Relaxed structures from a DFT study of the gas-phase oxidative addition Rh(C2H4)(acac) + Si2H6 → Rh(C2H4)(SiH3)2(acac); acac: acetylacetonate

They can include metastable forms and fragments. Learned potentials proposed many of the starting structures.

A free molecule (7 C, 17 H, 2 O, 1 Rh and 2 Si atoms, singlet), relaxed in ωB97X-D3(BJ):
29
pbc="F F F"
Rh -0.58 -0.128 -0.663
C -0.858 0.754 -2.583
H -1.893 1.024 -2.809
H -0.137 1.576 -2.576
C -0.418 -0.557 -2.754
H -1.108 -1.32 -3.126
H 0.646 -0.772 -2.896
C 0.37 -0.188 3.539
H 0.178 -1.262 3.689
H 1.24 0.117 4.136
H -0.523 0.353 3.887
C 0.556 0.074 2.065
O -0.439 -0.284 1.347
C 1.747 0.662 1.615
H 2.495 0.899 2.372
C 2.061 0.983 0.279
C 3.392 1.629 -0.028
H 3.213 2.592 -0.532
H 4.002 1.793 0.869
H 3.943 0.989 -0.734
O 1.314 0.781 -0.727
Si -2.855 0.098 -0.453
H -3.566 -0.744 0.55
H -2.936 1.514 0.023
H -3.639 0.009 -1.717
Si -1.466 -2.244 -0.684
H -0.34 -3.05 -1.246
H -1.742 -2.751 0.684
H -2.659 -2.546 -1.529

The reactants' complex (7 C, 17 H, 2 O, 1 Rh and 2 Si atoms, singlet), relaxed in ωB97X-D3(BJ):
29
pbc="F F F"
Rh -0.741 0.925 0.472
C -1.535 2.136 -1.095
H -1.509 1.503 -1.986
H -1.045 3.109 -1.195
C -2.506 1.932 -0.113
H -2.771 2.731 0.584
H -3.251 1.139 -0.236
C 1.779 -2.096 2.247
H 1.942 -3.163 2.044
H 1.459 -1.961 3.291
H 2.729 -1.552 2.123
C 0.748 -1.481 1.332
O 0.487 -0.259 1.582
C 0.177 -2.264 0.315
H 0.506 -3.3 0.245
C -0.795 -1.839 -0.61
C -1.336 -2.826 -1.617
H -1.127 -2.451 -2.631
H -0.902 -3.828 -1.502
H -2.43 -2.885 -1.509
O -1.288 -0.669 -0.695
Si 0.868 2.549 0.694
H 1.704 2.533 1.924
H -0.61 2.081 1.56
H 0.488 3.966 0.437
Si 2.045 1.656 -1.104
H 1.289 1.868 -2.367
H 2.223 0.192 -0.907
H 3.4 2.256 -1.283
